Relaxed point defects in AgCuCdGeSe4 (I-4)

Each is one defect in a periodic cell, named by the atoms that it adds and removes. Nearby atoms may have rearranged, and its site needn't be the most stable one. Unless it was free, the lattice is the bulk crystal's, which may come from another functional.

Se in place of one Ag atom (Ag5Cd6Cu6Ge6Se25, charge +1), loosely relaxed in r2SCAN:
48
Lattice="2.9434 -8.8303 -5.6965 2.9434 8.8303 -5.6965 8.8303 -2.9434 5.6965" pbc="T T T"
Cd 6.008 -3.031 -8.556
Ge 8.909 -0.077 -8.539
Cd 5.775 2.984 -8.44
Se 4.396 -4.61 -7.104
Se 7.381 -1.249 -7.121
Se 4.36 1.218 -7.046
Cu 5.924 -5.88 -5.778
Ag 8.807 -2.962 -5.726
Ag 2.935 -2.942 -5.678
Cu 5.888 -0.026 -5.691
Cu 11.693 0.031 -5.711
Ag 2.949 2.967 -5.66
Ag 8.807 2.963 -5.671
Se 14.361 -2.381 -5.139
Se 4.712 4.376 -4.355
Se 7.152 -4.424 -4.31
Se 13.03 -4.402 -4.297
Se 4.655 -1.541 -4.319
Se 10.502 -1.527 -4.334
Se 7.148 1.467 -4.316
Se 4.744 -7.253 -4.173
Cd 8.849 -5.902 -2.859
Ge 5.893 -2.976 -2.858
Cd 8.815 -0.042 -2.862
Ge 5.884 2.891 -2.873
Cd 8.832 5.741 -2.921
Ge 11.725 -2.921 -2.821
Cd 2.915 -0.141 -2.826
Se 10.213 -10.003 -1.499
Se 10.351 1.637 -1.454
Se 7.306 -7.546 -1.401
Se 4.445 -4.19 -1.391
Se 10.318 -4.208 -1.395
Se 1.331 -1.687 -1.37
Se 7.315 -1.699 -1.4
Se 4.427 1.632 -1.446
Se 7.309 4.161 -1.401
Cu 2.934 -2.87 -0.1
Cu 8.89 2.929 -0.074
Cu 8.828 -2.92 -0.024
Ag 5.926 0.051 0.015
Se 10.087 -7.37 1.358
Se 7.629 -4.484 1.353
Se 4.248 -1.475 1.361
Se 10.125 -1.487 1.386
Se 7.653 1.469 1.39
Ge 8.875 -5.922 2.827
Ge 8.914 -0.013 2.799

Se in place of one Cu atom (Ag6Cd6Cu5Ge6Se25, charge +1), loosely relaxed in r2SCAN:
48
Lattice="2.9434 -8.8303 -5.6965 2.9434 8.8303 -5.6965 8.8303 -2.9434 5.6965" pbc="T T T"
Cd 5.998 -2.873 -8.591
Se 7.355 -1.028 -7.255
Se 4.266 1.463 -7.33
Se 4.44 -4.545 -7.143
Ag 8.683 -2.767 -5.907
Cu 5.914 -5.758 -5.729
Ag 3 -2.897 -5.698
Ag 8.879 2.736 -5.714
Cu 5.891 5.792 -5.717
Se 5.204 0.189 -5.033
Se 4.765 -7.411 -4.446
Se 13.058 -4.382 -4.357
Se 10.518 -1.553 -4.445
Se 4.602 4.318 -4.361
Se 7.236 -4.348 -4.331
Se 7.126 1.421 -4.166
Se 4.363 -1.746 -3.736
Ge 5.993 -8.889 -2.993
Cd 3.105 -5.929 -3.019
Ge 11.767 -2.96 -2.958
Cd 8.921 -5.885 -2.88
Ge 11.786 2.875 -2.87
Cd 8.976 -0.225 -2.793
Ge 5.842 3.016 -2.802
Ge 6.019 -3.147 -2.69
Cd 2.729 0.163 -2.511
Se 7.408 -7.611 -1.512
Se 10.217 1.715 -1.473
Se 10.351 -10.049 -1.447
Se 10.385 -4.173 -1.411
Se 7.3 4.295 -1.417
Se 4.474 -4.359 -1.321
Se 1.359 -1.787 -1.301
Se 7.378 -1.745 -1.317
Se 4.497 1.739 -1.312
Ag 11.631 0.049 -0.059
Ag 11.761 -11.697 -0.017
Cu 8.852 -8.812 -0.036
Ag 5.951 0.013 0.005
Cu 8.786 3.039 -0.047
Cu 8.871 -3.008 0.063
Se 4.277 -1.519 1.272
Se 7.636 1.464 1.346
Se 10.132 -7.353 1.362
Se 7.574 -4.546 1.356
Se 10.105 -1.452 1.431
Cd 5.962 -2.949 2.79
Ge 8.864 0.048 2.832

Ag in place of one Se atom (Ag7Cd6Cu6Ge6Se23, charge +1), relaxed in r2SCAN:
48
Lattice="2.9434 -8.8303 -5.6965 2.9434 8.8303 -5.6965 8.8303 -2.9434 5.6965" pbc="T T T"
Cd 5.904 -2.939 -8.526
Se 4.371 -4.612 -7.089
Se 4.333 1.321 -7.094
Se 7.507 -1.29 -7.035
Cu 5.61 -0.369 -6.078
Cu 5.867 -5.862 -5.716
Ag 2.975 -2.875 -5.694
Cu 5.871 5.881 -5.668
Ag 2.949 8.803 -5.685
Ag 2.934 2.999 -5.568
Ag 8.879 -3.019 -5.542
Ag 7.086 1.255 -4.616
Se 4.632 -7.375 -4.309
Se 7.118 -4.418 -4.276
Se 13.023 -4.397 -4.28
Se 10.552 -1.482 -4.296
Se 4.672 4.396 -4.264
Se 4.636 -1.436 -4.235
Ge 5.898 -8.806 -2.868
Cd 2.959 -5.858 -2.869
Ge 6.005 2.842 -2.941
Cd 8.848 -5.905 -2.835
Ge 11.765 -2.963 -2.834
Ge 5.919 -2.93 -2.835
Cd 8.921 0.007 -2.803
Cd 2.914 0.086 -2.781
Cd 8.786 5.895 -2.792
Se 10.349 -10.096 -1.387
Se 7.366 -7.626 -1.356
Se 4.439 -4.175 -1.366
Se 10.299 -4.173 -1.377
Se 1.466 -1.685 -1.386
Se 7.342 -1.634 -1.394
Se 10.348 1.716 -1.371
Se 4.459 1.756 -1.421
Se 7.287 4.198 -1.401
Ag 6.036 -5.816 -0.168
Cu 8.913 -8.853 0.027
Cu 8.778 -2.936 0.02
Ag 5.84 0.036 -0.036
Cu 8.793 2.959 -0.034
Se 10.109 -7.288 1.39
Se 7.538 -4.433 1.44
Se 4.196 -1.428 1.402
Se 10.051 -1.441 1.405
Se 7.562 1.446 1.382
Ge 8.81 0.018 2.846
Ge 8.847 -5.872 2.856

Ag in place of one Se atom (Ag7Cd6Cu6Ge6Se23, charge -1), relaxed in r2SCAN:
48
Lattice="2.9434 -8.8303 -5.6965 2.9434 8.8303 -5.6965 8.8303 -2.9434 5.6965" pbc="T T T"
Cd 5.861 -2.927 -8.505
Cd 5.932 3.033 -8.4
Se 7.565 -1.4 -7.055
Se 4.348 -4.619 -7.047
Se 4.362 1.256 -7.04
Cu 5.569 -0.588 -6.213
Ag 2.967 -2.82 -5.696
Cu 5.761 -5.897 -5.566
Ag 2.943 2.993 -5.576
Ag 9 -3.096 -5.509
Ag 8.826 2.582 -5.319
Ag 6.659 1.101 -4.596
Se 7.089 -4.379 -4.286
Se 13.037 -4.409 -4.294
Se 10.591 -1.474 -4.268
Se 4.558 4.556 -4.307
Se 4.543 -7.416 -4.185
Se 4.653 -1.435 -4.194
Cd 8.966 0.542 -3.373
Ge 5.772 2.842 -2.996
Cd 8.863 -5.874 -2.907
Ge 11.787 -2.947 -2.865
Ge 5.934 -8.838 -2.842
Cd 2.958 0.163 -2.766
Cd 8.794 5.826 -2.8
Ge 5.968 -2.917 -2.744
Se 7.463 -1.523 -1.559
Se 7.289 4.125 -1.459
Se 10.336 -10.098 -1.401
Se 7.389 -7.548 -1.426
Se 10.297 -4.155 -1.41
Se 1.539 -1.639 -1.408
Se 10.427 1.741 -1.404
Se 4.604 -4.265 -1.212
Se 4.354 1.773 -1.248
Cu 8.744 -2.86 -0.059
Ag 5.912 -0.012 -0.098
Cu 8.841 2.947 -0.05
Cu 8.874 -8.804 0.007
Cu 3.017 -2.934 -0.025
Ag 0.015 -0.031 -0.015
Se 10.161 -7.298 1.433
Se 7.582 -4.445 1.366
Se 4.256 -1.422 1.388
Se 10.051 -1.435 1.4
Se 7.593 1.444 1.355
Ge 8.895 -5.817 2.859
Ge 8.815 0.019 2.853

Ag in place of one Se atom (Ag7Cd6Cu6Ge6Se23, charge -3), relaxed in r2SCAN:
48
Lattice="2.9434 -8.8303 -5.6965 2.9434 8.8303 -5.6965 8.8303 -2.9434 5.6965" pbc="T T T"
Cd 5.746 -2.833 -8.609
Ge 8.844 -0.023 -8.531
Cd 5.944 2.995 -8.312
Se 4.318 -4.605 -7.095
Se 7.558 -1.494 -7.122
Se 4.814 1.466 -6.534
Cu 5.802 -0.592 -5.967
Cu 11.779 -0.007 -5.691
Cu 5.642 -5.925 -5.617
Ag 2.941 3.073 -5.567
Cu 5.945 5.844 -5.632
Ag 8.885 -3.191 -5.463
Ag 9.087 2.725 -5.51
Ag 6.776 1.551 -4.84
Se 10.446 -1.485 -4.4
Se 6.972 -4.429 -4.288
Se 12.898 -4.424 -4.334
Se 4.483 -7.451 -4.188
Se 4.584 -1.522 -4.2
Se 4.559 4.557 -4.17
Cd 8.948 0.591 -3.652
Cd 8.879 -5.821 -2.987
Ge 5.816 2.803 -2.895
Cd 2.944 0.118 -2.791
Ge 5.934 -2.91 -2.732
Ge 11.85 -2.739 -2.727
Cd 8.773 5.848 -2.746
Se 7.479 -1.527 -1.608
Se 7.471 -7.572 -1.545
Se 10.373 1.639 -1.49
Se 10.363 -10.108 -1.374
Se 10.219 -4.227 -1.426
Se 1.55 -1.701 -1.389
Se 7.302 4.147 -1.392
Se 4.629 -4.24 -1.188
Se 4.287 1.721 -1.214
Ag 5.916 -0.052 -0.158
Cu 8.774 -2.858 -0.096
Cu 8.857 2.864 -0.117
Ag 11.696 -5.82 -0.019
Ag 11.734 5.739 0.027
Se 7.581 1.399 1.318
Se 4.258 -1.422 1.395
Se 10.074 -1.432 1.373
Se 10.141 -7.377 1.471
Se 7.633 -4.367 1.462
Ge 8.804 -0.002 2.831
Ge 8.888 -5.87 2.884

Ag in place of one Se atom (Ag7Cd6Cu6Ge6Se23, charge -2, atomic moments summing to 0.7 μB), relaxed in r2SCAN:
48
Lattice="2.9434 -8.8303 -5.6965 2.9434 8.8303 -5.6965 8.8303 -2.9434 5.6965" pbc="T T T"
Cd 5.726 -2.839 -8.609
Ge 8.833 -0.033 -8.561
Cd 5.972 2.992 -8.365
Se 4.337 -4.62 -7.106
Se 7.55 -1.494 -7.145
Se 4.828 1.467 -6.581
Cu 5.795 -0.59 -5.987
Cu 5.707 -5.93 -5.661
Ag 2.946 3.024 -5.556
Cu 5.955 5.839 -5.644
Ag 9.041 2.736 -5.513
Ag 8.864 -3.138 -5.436
Ag 6.72 1.524 -4.787
Se 10.409 -1.424 -4.389
Se 7.005 -4.449 -4.279
Se 12.885 -4.411 -4.335
Se 4.526 -7.447 -4.248
Se 4.597 -1.535 -4.215
Se 4.581 4.545 -4.185
Cd 8.885 0.555 -3.51
Cd 8.86 -5.855 -2.914
Ge 5.887 2.917 -2.885
Ge 5.951 -2.916 -2.751
Cd 2.954 0.104 -2.812
Cd 8.791 5.882 -2.762
Ge 11.822 -2.732 -2.718
Se 7.49 -1.54 -1.602
Se 7.4 -7.597 -1.488
Se 10.374 1.643 -1.459
Se 10.365 -10.105 -1.365
Se 10.221 -4.23 -1.402
Se 1.553 -1.698 -1.389
Se 7.302 4.202 -1.362
Se 4.376 1.755 -1.314
Se 4.627 -4.237 -1.216
Ag 5.926 -0.047 -0.175
Cu 8.753 -2.888 -0.073
Cu 8.833 2.869 -0.108
Cu 8.85 -8.847 0
Ag 11.71 -5.842 -0.028
Ag 11.729 5.734 0.036
Se 7.559 1.404 1.337
Se 4.269 -1.414 1.376
Se 10.054 -1.45 1.38
Se 10.138 -7.377 1.463
Se 7.603 -4.402 1.473
Ge 8.798 -0.001 2.83
Ge 8.896 -5.881 2.887

Ag in place of one Cd atom (Ag7Cd5Cu6Ge6Se24, charge -1), relaxed in r2SCAN:
48
Lattice="2.9434 -8.8303 -5.6965 2.9434 8.8303 -5.6965 8.8303 -2.9434 5.6965" pbc="T T T"
Ag 5.903 0.015 -11.359
Cd 5.892 -2.945 -8.552
Ag 5.893 2.924 -8.544
Se 4.392 -4.629 -7.082
Se 7.385 -1.248 -7.108
Se 4.391 1.251 -7.117
Cu 5.879 -5.907 -5.687
Ag 2.929 -2.955 -5.651
Ag 8.823 -2.933 -5.692
Cu 5.867 0.014 -5.721
Se 4.639 -7.384 -4.287
Se 7.135 -4.386 -4.295
Se 13.019 -4.395 -4.296
Se 4.652 -1.495 -4.3
Se 10.537 -1.513 -4.308
Se 7.149 1.498 -4.319
Se 4.637 4.386 -4.318
Ge 5.882 -8.826 -2.886
Cd 8.852 0.001 -2.871
Ge 5.889 2.935 -2.867
Cd 8.815 -5.895 -2.842
Ge 5.877 -2.951 -2.821
Ge 11.782 -2.947 -2.821
Cd 2.944 -0.023 -2.844
Se 10.324 -10.076 -1.385
Se 7.321 -7.586 -1.4
Se 4.429 -4.2 -1.432
Se 10.32 -4.216 -1.392
Se 1.427 -1.692 -1.392
Se 7.348 -1.666 -1.405
Se 4.441 1.694 -1.403
Se 10.327 1.699 -1.408
Se 7.322 4.198 -1.4
Cu 8.827 -8.795 0.006
Ag 5.879 -5.856 -0.036
Cu 2.962 -2.953 -0.033
Cu 8.83 -2.935 -0.009
Ag 5.882 -0.003 0.009
Ag 11.787 -0.018 -0.03
Cu 8.824 2.947 -0.012
Se 10.083 -7.346 1.425
Se 7.568 -4.436 1.386
Se 4.206 -1.471 1.394
Se 10.09 -1.443 1.401
Se 7.582 1.44 1.401
Ge 8.839 -5.899 2.813
Cd 5.899 -2.945 2.847
Ge 8.835 -0.006 2.859

Cu in place of one Se atom (Ag6Cd6Cu7Ge6Se23, charge +1), loosely relaxed in r2SCAN:
48
Lattice="2.9434 -8.8303 -5.6965 2.9434 8.8303 -5.6965 8.8303 -2.9434 5.6965" pbc="T T T"
Cd 5.998 -3.028 -8.604
Cd 5.851 2.935 -8.496
Se 4.354 -4.564 -7.097
Se 7.477 -1.329 -7.088
Se 4.334 1.271 -7.039
Cu 5.745 -0.277 -5.931
Ag 2.921 3.053 -5.654
Cu 5.709 -5.794 -5.574
Ag 8.921 -3.004 -5.624
Cu 5.906 5.884 -5.587
Se 7.128 -4.379 -4.306
Se 13.03 -4.447 -4.267
Se 10.586 -1.493 -4.318
Se 4.764 4.249 -4.297
Se 4.563 -7.401 -4.247
Se 4.66 -1.358 -4.155
Cu 6.207 0.311 -3.236
Cd 8.85 -5.92 -2.875
Cd 8.921 0.063 -2.941
Ge 5.996 2.64 -2.891
Ge 5.896 -8.817 -2.848
Ge 5.891 -2.992 -2.826
Ge 11.798 -2.971 -2.84
Cd 8.736 5.88 -2.781
Cd 2.785 0.119 -2.677
Se 7.328 -1.602 -1.465
Se 10.35 -10.114 -1.39
Se 7.416 -7.656 -1.379
Se 10.241 -4.118 -1.423
Se 10.318 1.728 -1.434
Se 7.271 4.121 -1.433
Se 4.421 -4.184 -1.348
Se 1.459 -1.737 -1.329
Se 4.286 1.832 -1.321
Ag 6.273 -5.657 -0.375
Ag 5.799 0.081 -0.204
Ag 11.744 -5.76 -0.099
Cu 8.791 -2.851 0.038
Cu 8.782 2.948 -0.026
Ag 11.752 5.841 0.018
Cu 8.976 -8.84 0.069
Se 7.54 1.413 1.343
Se 10.163 -7.252 1.4
Se 7.564 -4.369 1.444
Se 4.228 -1.391 1.398
Se 10.076 -1.378 1.403
Ge 8.853 -5.855 2.842
Ge 8.788 0.031 2.853

Cu in place of one Se atom (Ag6Cd6Cu7Ge6Se23, charge -1), relaxed in r2SCAN:
48
Lattice="2.9434 -8.8303 -5.6965 2.9434 8.8303 -5.6965 8.8303 -2.9434 5.6965" pbc="T T T"
Cd 5.878 -2.948 -8.535
Se 7.567 -1.398 -7.091
Se 4.339 -4.599 -7.048
Se 4.395 1.289 -7.043
Cu 5.737 -0.391 -6.087
Ag 2.992 -2.778 -5.666
Cu 5.758 -5.852 -5.555
Ag 9.032 -3.076 -5.562
Ag 2.926 2.987 -5.594
Ag 8.714 2.449 -5.251
Cu 6.685 1.136 -4.383
Se 13.036 -4.417 -4.303
Se 7.115 -4.343 -4.293
Se 10.623 -1.484 -4.277
Se 4.585 4.52 -4.332
Se 4.556 -7.412 -4.2
Se 4.702 -1.363 -4.198
Cd 8.868 0.392 -3.346
Ge 5.759 2.778 -3.03
Ge 5.944 -8.835 -2.853
Cd 8.854 -5.857 -2.885
Ge 11.821 -2.943 -2.852
Ge 5.974 -2.891 -2.756
Cd 2.941 0.153 -2.751
Cd 8.789 5.798 -2.832
Cd 3.008 -5.78 -2.724
Se 7.457 -1.513 -1.525
Se 7.27 4.088 -1.499
Se 10.319 -10.106 -1.419
Se 7.364 -7.532 -1.414
Se 10.312 -4.135 -1.403
Se 1.507 -1.663 -1.424
Se 10.385 1.698 -1.445
Se 4.331 1.79 -1.252
Se 4.633 -4.262 -1.23
Cu 3.028 -2.948 -0.06
Ag 5.895 0.022 -0.083
Cu 8.833 2.939 -0.071
Cu 8.877 -8.794 -0.009
Cu 8.729 -2.875 -0.035
Ag 0.011 -0.023 -0.02
Se 7.542 -4.505 1.32
Se 10.173 -7.29 1.412
Se 4.249 -1.429 1.372
Se 10.045 -1.438 1.406
Se 7.584 1.46 1.372
Ge 8.864 -5.848 2.836
Ge 8.808 0.022 2.855

Cu in place of one Se atom (Ag6Cd6Cu7Ge6Se23, charge -3), relaxed in r2SCAN:
48
Lattice="2.9434 -8.8303 -5.6965 2.9434 8.8303 -5.6965 8.8303 -2.9434 5.6965" pbc="T T T"
Cd 5.691 -2.8 -8.621
Cd 5.962 2.941 -8.301
Se 7.587 -1.519 -7.177
Se 4.307 -4.597 -7.089
Se 4.97 1.518 -6.363
Cu 6.083 -0.497 -5.795
Cu 5.7 -5.906 -5.663
Cu 11.774 -0.028 -5.69
Ag 2.936 3.075 -5.646
Ag 8.901 -3.18 -5.446
Ag 8.909 2.587 -5.436
Cu 6.659 1.62 -4.711
Se 10.44 -1.473 -4.35
Se 7.01 -4.451 -4.259
Se 12.848 -4.383 -4.343
Se 4.533 -7.442 -4.221
Se 4.664 -1.517 -4.216
Se 4.502 4.621 -4.214
Cd 8.665 0.421 -3.673
Ge 5.814 2.883 -2.989
Ge 5.927 -8.861 -2.856
Cd 8.906 -5.828 -2.918
Cd 2.968 0.102 -2.828
Ge 11.796 2.918 -2.839
Cd 8.79 5.834 -2.791
Ge 5.941 -2.93 -2.72
Ge 11.892 -2.685 -2.691
Se 7.478 -1.544 -1.583
Se 10.311 1.594 -1.556
Se 7.434 -7.571 -1.504
Se 10.352 -10.12 -1.389
Se 10.276 -4.2 -1.405
Se 1.513 -1.691 -1.439
Se 7.278 4.169 -1.424
Se 4.339 1.752 -1.298
Se 4.619 -4.241 -1.186
Ag 5.934 -0.009 -0.152
Cu 8.862 2.881 -0.171
Cu 8.768 -2.897 -0.069
Cu 2.982 -2.952 0.02
Ag 11.703 -5.817 0.053
Ag 11.737 5.74 0.051
Se 7.597 1.429 1.327
Se 7.582 -4.455 1.395
Se 4.275 -1.414 1.357
Se 10.075 -1.433 1.36
Se 10.153 -7.416 1.478
Ge 8.806 -0.007 2.827

Cu in place of one Se atom (Ag6Cd6Cu7Ge6Se23, charge -2, atomic moments summing to 0.7 μB), loosely relaxed in r2SCAN:
48
Lattice="2.9434 -8.8303 -5.6965 2.9434 8.8303 -5.6965 8.8303 -2.9434 5.6965" pbc="T T T"
Cd 5.712 -2.818 -8.616
Cd 5.988 2.964 -8.341
Se 7.581 -1.504 -7.16
Se 4.333 -4.613 -7.102
Se 4.965 1.52 -6.415
Cu 6.02 -0.504 -5.818
Cu 5.748 -5.918 -5.694
Cu 11.777 -0.037 -5.694
Ag 2.924 3.042 -5.625
Ag 8.898 -3.163 -5.437
Ag 8.885 2.629 -5.441
Cu 6.622 1.627 -4.727
Se 10.395 -1.426 -4.355
Se 4.558 -7.437 -4.262
Se 7.029 -4.459 -4.264
Se 12.858 -4.391 -4.339
Se 4.649 -1.532 -4.215
Se 4.556 4.573 -4.215
Cd 8.648 0.453 -3.561
Ge 5.882 2.926 -2.956
Ge 5.911 -8.856 -2.864
Cd 8.879 -5.85 -2.875
Cd 2.955 0.086 -2.832
Ge 11.806 2.915 -2.837
Cd 8.803 5.859 -2.804
Ge 5.959 -2.928 -2.739
Ge 11.864 -2.687 -2.701
Se 7.49 -1.538 -1.591
Se 7.38 -7.58 -1.453
Se 10.316 1.597 -1.532
Se 10.35 -10.113 -1.38
Se 10.272 -4.204 -1.402
Se 1.511 -1.7 -1.421
Se 4.403 1.755 -1.367
Se 7.295 4.184 -1.408
Se 4.628 -4.228 -1.203
Ag 5.935 -0.019 -0.163
Cu 8.763 -2.907 -0.072
Cu 8.848 2.868 -0.148
Ag 11.712 -5.838 0.021
Cu 2.99 -2.96 0.024
Ag 11.729 5.743 0.049
Se 7.569 1.425 1.346
Se 7.576 -4.462 1.407
Se 4.272 -1.403 1.36
Se 10.057 -1.449 1.37
Se 10.15 -7.412 1.47
Ge 8.8 -0.003 2.828

Cu in place of one Se atom (Ag6Cd6Cu7Ge6Se23, charge +2, atomic moments summing to 0.8 μB), loosely relaxed in r2SCAN:
48
Lattice="2.9434 -8.8303 -5.6965 2.9434 8.8303 -5.6965 8.8303 -2.9434 5.6965" pbc="T T T"
Cd 6.015 -3.071 -8.619
Ge 8.812 -0.01 -8.54
Se 4.371 -4.56 -7.08
Se 7.466 -1.377 -7.103
Se 4.346 1.274 -7.108
Cu 5.618 -0.405 -6.109
Ag 3.007 -2.73 -5.755
Cu 5.858 5.858 -5.659
Cu 5.692 -5.816 -5.564
Ag 8.881 -3.011 -5.615
Se 10.66 -1.566 -4.381
Se 4.551 -7.43 -4.263
Se 13.103 -4.472 -4.302
Se 7.141 -4.406 -4.297
Se 4.729 4.242 -4.349
Se 4.707 -1.303 -4.157
Ge 6.033 2.691 -2.963
Cd 2.921 -5.863 -2.851
Ge 5.897 -2.98 -2.856
Ge 11.847 -3.026 -2.887
Cd 8.832 -5.932 -2.822
Cd 8.765 5.871 -2.822
Cd 2.743 0.147 -2.705
Cu 5.843 0.281 -2.632
Cd 9.303 -0.339 -2.547
Se 10.288 1.807 -1.465
Se 10.35 -10.098 -1.429
Se 7.377 -7.671 -1.368
Se 4.423 -4.171 -1.382
Se 10.265 -4.11 -1.437
Se 1.452 -1.728 -1.386
Se 7.225 -1.523 -1.409
Se 7.262 4.168 -1.447
Se 4.297 1.844 -1.34
Ag 6.269 -5.635 -0.396
Ag 11.75 0.123 -0.1
Cu 8.986 -8.813 0.029
Cu 8.829 -2.792 -0.017
Cu 8.757 3.025 -0.026
Ag 5.717 0.18 0.103
Se 10.181 -7.233 1.341
Se 7.596 -4.34 1.386
Se 4.166 -1.449 1.401
Se 10.104 -1.324 1.367
Se 7.579 1.478 1.375
Ge 8.86 -5.846 2.77
Ge 8.812 0.047 2.849
Ag 8.815 -2.975 5.646

Cu in place of one Ge atom (Ag6Cd6Cu7Ge5Se24, charge -3), relaxed in r2SCAN:
48
Lattice="2.9434 -8.8303 -5.6965 2.9434 8.8303 -5.6965 8.8303 -2.9434 5.6965" pbc="T T T"
Ag 5.878 0.003 -11.357
Cd 6.017 -3.04 -8.679
Ge 8.838 -0.033 -8.535
Cd 5.87 2.94 -8.425
Se 4.411 -4.626 -7.098
Se 7.386 -1.284 -7.109
Se 4.371 1.234 -7.004
Cu 5.88 -5.942 -5.693
Ag 8.903 -2.969 -5.749
Ag 2.957 -2.944 -5.705
Cu 5.949 -0.006 -5.679
Ag 8.793 2.894 -5.662
Ag 2.955 3.046 -5.674
Cu 5.781 5.929 -5.694
Se 7.12 -4.375 -4.341
Se 4.625 -1.485 -4.3
Se 10.538 -1.499 -4.286
Se 7.122 1.498 -4.311
Se 4.693 4.351 -4.33
Se 4.598 -7.375 -4.223
Se 13.051 -4.414 -4.249
Cd 8.841 -5.888 -2.952
Cd 8.748 0.049 -2.982
Ge 5.874 -2.947 -2.851
Ge 11.744 2.953 -2.86
Ge 11.803 -2.938 -2.837
Cd 3.014 0.102 -2.77
Cu 5.887 2.905 -2.829
Cd 8.748 5.789 -2.724
Se 1.423 -1.636 -1.457
Se 10.33 -10.094 -1.415
Se 7.363 -7.557 -1.434
Se 10.308 -4.21 -1.423
Se 7.334 -1.68 -1.412
Se 4.435 1.707 -1.372
Se 10.292 1.691 -1.444
Se 7.316 4.141 -1.385
Se 4.43 -4.152 -1.342
Cu 8.839 -8.824 -0.01
Cu 8.823 -2.929 -0.015
Ag 5.83 0.019 -0.03
Cu 8.835 2.988 -0.013
Se 7.606 1.424 1.348
Se 10.105 -7.345 1.42
Se 7.564 -4.432 1.374
Se 4.2 -1.47 1.413
Se 10.096 -1.434 1.379
Ge 8.85 0.003 2.844

Cu in place of one Ge atom (Ag6Cd6Cu7Ge5Se24, charge -2, atomic moments summing to 0.8 μB), relaxed in r2SCAN:
48
Lattice="2.9434 -8.8303 -5.6965 2.9434 8.8303 -5.6965 8.8303 -2.9434 5.6965" pbc="T T T"
Ag 5.88 0.003 -11.363
Cd 6.015 -3.043 -8.646
Ge 8.838 -0.024 -8.526
Cd 5.869 2.949 -8.43
Se 4.418 -4.638 -7.095
Se 7.394 -1.288 -7.091
Se 4.362 1.231 -7.022
Cu 5.873 -5.955 -5.684
Ag 8.912 -2.978 -5.739
Ag 2.959 -2.949 -5.712
Cu 5.941 -0.005 -5.69
Ag 8.8 2.901 -5.681
Ag 2.945 3.033 -5.68
Cu 5.79 5.912 -5.697
Se 7.123 -4.378 -4.341
Se 4.624 -1.489 -4.3
Se 10.531 -1.496 -4.279
Se 7.104 1.522 -4.336
Se 4.695 4.339 -4.342
Se 4.591 -7.382 -4.216
Se 13.06 -4.415 -4.249
Cd 8.744 0.067 -2.97
Cd 8.837 -5.89 -2.938
Ge 5.881 -2.942 -2.859
Ge 11.792 -2.948 -2.836
Cd 3.005 0.082 -2.773
Cu 5.883 2.912 -2.832
Cd 8.774 5.812 -2.744
Se 10.341 -10.085 -1.41
Se 7.364 -7.561 -1.419
Se 10.306 -4.211 -1.418
Se 4.444 -4.145 -1.357
Se 1.421 -1.652 -1.439
Se 7.329 -1.665 -1.416
Se 4.428 1.708 -1.381
Se 10.293 1.698 -1.433
Se 7.336 4.157 -1.403
Cu 8.842 -8.834 -0.004
Cu 8.82 -2.92 -0.022
Ag 5.819 0.012 -0.024
Cu 8.836 2.991 -0.011
Se 10.102 -7.342 1.421
Se 7.57 -4.428 1.372
Se 4.188 -1.468 1.419
Se 10.095 -1.441 1.387
Se 7.599 1.424 1.351
Ge 8.805 -5.876 2.832
Ge 8.85 0.002 2.84

Cd in place of one Se atom (Ag6Cd7Cu6Ge6Se23, charge +2), relaxed in r2SCAN:
48
Lattice="2.9434 -8.8303 -5.6965 2.9434 8.8303 -5.6965 8.8303 -2.9434 5.6965" pbc="T T T"
Cd 5.863 -2.947 -8.557
Se 4.369 -4.612 -7.092
Se 7.504 -1.342 -7.087
Se 4.367 1.301 -7.089
Cu 5.67 -0.367 -6.056
Cu 5.802 -5.853 -5.653
Ag 2.988 -2.861 -5.703
Cu 5.872 5.875 -5.68
Ag 2.925 2.965 -5.609
Ag 8.857 -2.972 -5.506
Cd 7.226 1.24 -4.569
Se 4.602 -7.403 -4.298
Se 7.117 -4.413 -4.27
Se 13.026 -4.397 -4.312
Se 10.607 -1.504 -4.31
Se 4.641 4.404 -4.301
Se 4.647 -1.419 -4.234
Ge 5.896 -8.826 -2.882
Cd 2.95 -5.85 -2.879
Cd 8.854 -5.911 -2.841
Ge 11.793 -2.984 -2.829
Ge 5.926 -2.916 -2.839
Cd 2.892 0.077 -2.796
Ge 5.886 2.949 -2.842
Cd 8.783 5.91 -2.808
Cd 9.072 -0.135 -2.686
Se 10.346 -10.094 -1.396
Se 7.365 -7.644 -1.37
Se 4.443 -4.167 -1.386
Se 10.299 -4.172 -1.383
Se 1.467 -1.693 -1.39
Se 7.325 -1.625 -1.363
Se 10.342 1.737 -1.354
Se 4.385 1.778 -1.383
Se 7.268 4.238 -1.372
Ag 6.076 -5.79 -0.228
Cu 8.923 -8.836 0.012
Cu 8.77 -2.948 0.02
Ag 5.816 0.066 -0.043
Cu 8.761 2.972 -0.032
Se 10.114 -7.276 1.376
Se 7.524 -4.44 1.442
Se 4.2 -1.431 1.38
Se 10.044 -1.444 1.395
Se 7.559 1.439 1.375
Ge 8.848 -5.877 2.849
Ge 8.808 0.014 2.839
Ag 8.832 -2.97 5.673
